Relaxed surfaces of MgAgSb (F-43m)

Miller indices refer to the conventional cell with roughly a = 6.5 Å. A slab's termination, or an adsorbate's site, needn't be the most stable one. Unless it was free, the lattice is the bulk crystal's, which may come from another functional.

A (100) slab (10 Ag, 10 Mg and 10 Sb atoms), relaxed in r2SCAN:
30
Lattice="6.5114 0 0 0 6.5114 0 0 0 30.6785" pbc="T T F"
Ag 1.628 4.884 7.949
Sb 3.398 0.137 8.734
Sb 6.369 3.119 8.734
Mg 6.279 0.229 8.965
Mg 3.488 3.026 8.965
Ag 1.628 1.628 10.482
Ag 4.884 4.884 10.494
Mg 0.014 3.266 12.02
Mg 3.242 6.502 12.02
Sb 3.246 3.261 12.124
Sb 0.01 6.506 12.124
Ag 4.884 1.628 13.704
Ag 1.628 4.884 13.734
Sb 3.264 0 15.339
Mg 6.5 0 15.339
Mg 3.267 3.256 15.339
Sb 6.503 3.256 15.339
Ag 1.628 1.628 16.944
Ag 4.884 4.884 16.974
Sb 0.01 0.005 18.554
Sb 3.246 3.251 18.554
Mg 3.242 0.01 18.659
Mg 0.014 3.246 18.659
Ag 4.884 1.628 20.184
Ag 1.628 4.884 20.197
Mg 3.488 3.485 21.713
Mg 6.279 6.282 21.713
Sb 6.369 3.393 21.945
Sb 3.398 6.374 21.945
Ag 1.628 1.628 22.73

A (100) slab (10 Ag, 10 Mg and 10 Sb atoms), relaxed in r2SCAN with the first 12 atoms held:
30
Lattice="4.6043 0 0 0 9.2085 0 0 0 29.0507" pbc="T T F"
Sb 0 0 12.084
Mg 2.302 2.302 12.084
Sb 0 4.604 12.084
Mg 2.302 6.906 12.084
Ag 0 2.302 13.711
Ag 0 6.906 13.711
Mg 0 0 15.339
Sb 2.302 2.302 15.339
Mg 0 4.604 15.339
Sb 2.302 6.906 15.339
Ag 2.302 0 16.967
Ag 2.302 4.604 16.967
Ag 0 2.302 7.393
Ag 0 6.907 7.393
Sb 2.302 2.302 8.71
Sb 2.302 6.907 8.71
Mg 0 0 8.936
Mg 0 4.604 8.932
Ag 2.302 0 10.471
Ag 2.302 4.604 10.469
Sb 0.002 4.604 18.497
Sb 4.602 0 18.569
Mg 2.305 2.375 18.757
Mg 2.305 6.834 18.757
Ag 0.006 2.262 20.241
Ag 0.006 6.947 20.241
Mg 3.09 0 21.469
Mg 4.457 4.604 21.688
Sb 2.281 2.583 21.913
Sb 2.281 6.626 21.913

A (110) slab (7 Ag, 7 Mg and 7 Sb atoms), relaxed in r2SCAN:
21
Lattice="4.6043 0 0 0 6.5114 0 0 0 28.2128" pbc="T T F"
Sb 0 3.359 7.044
Ag 2.302 1.832 7.242
Mg 0 0.223 7.501
Sb 2.302 6.446 9.446
Mg 2.302 3.255 9.474
Ag 0 4.768 9.532
Ag 2.302 1.56 11.773
Sb 0 3.176 11.822
Mg 0 6.428 11.814
Mg 2.302 3.167 14.106
Ag 0 4.803 14.106
Sb 2.302 6.44 14.106
Ag 2.302 1.56 16.44
Sb 0 3.176 16.391
Mg 0 6.428 16.398
Mg 2.302 3.255 18.739
Ag 0 4.768 18.681
Sb 2.302 6.446 18.767
Mg 0 0.223 20.712
Ag 2.302 1.832 20.971
Sb 0 3.359 21.168

A (331) slab (10 Ag, 10 Mg and 10 Sb atoms), relaxed in r2SCAN with the first 12 atoms held:
30
Lattice="4.6043 0 0 2.3021 10.0348 0 0 0 28.5913" pbc="T T F"
Sb 4.604 4.225 11.681
Ag 2.302 2.641 12.055
Mg 4.604 1.056 12.428
Sb 2.302 7.922 13.175
Ag 4.604 6.338 13.549
Mg 2.302 4.753 13.922
Sb 2.302 1.584 14.669
Ag 0 0 15.043
Mg 4.604 8.45 15.416
Sb 4.604 5.281 16.163
Ag 2.302 3.697 16.536
Mg 4.604 2.113 16.91
Sb 4.604 3.029 7.108
Ag 2.302 1.842 8.002
Mg 4.604 0.284 8.326
Ag 4.604 5.533 8.292
Sb 2.302 7.138 8.398
Mg 2.302 4.222 9.312
Sb 2.302 0.377 10.366
Mg 4.604 7.106 10.583
Ag 2.302 8.8 10.633
Sb 2.302 9.051 17.709
Ag 4.604 7.413 18.011
Mg 2.302 5.947 18.24
Sb 2.302 2.636 19.276
Ag 4.604 1.056 19.615
Mg 4.604 9.459 19.921
Mg 4.604 3.741 20.662
Ag 2.302 5.217 20.821
Sb 4.604 6.666 20.81

A (311) slab (8 Ag, 8 Mg and 8 Sb atoms), relaxed in r2SCAN with the first 10 atoms held:
24
Lattice="4.6043 0 0 -2.3021 7.6353 0 0 0 29.6153" pbc="T T F"
Sb 2.302 6.247 11.617
Mg 2.302 0.694 12.599
Ag 0 5.553 13.09
Sb 0 2.776 13.581
Mg 2.302 4.859 14.562
Ag 2.302 2.082 15.053
Sb 0 6.941 15.544
Mg 0 1.388 16.525
Ag 2.302 6.247 17.016
Sb 2.302 3.471 17.507
Sb 0 5.691 7.244
Ag 2.302 0.634 7.947
Ag 2.302 4.344 8.028
Mg 2.302 6.933 8.863
Sb 2.302 2.401 9.899
Mg 0 4.46 10.035
Ag 0 1.404 11.104
Mg 0 5.431 18.193
Ag 0 2.757 19.078
Sb 2.302 7.517 19.65
Mg 2.302 4.7 20.537
Mg 2.302 1.704 20.681
Ag 0 6.336 20.832
Sb 0 3.615 21.821
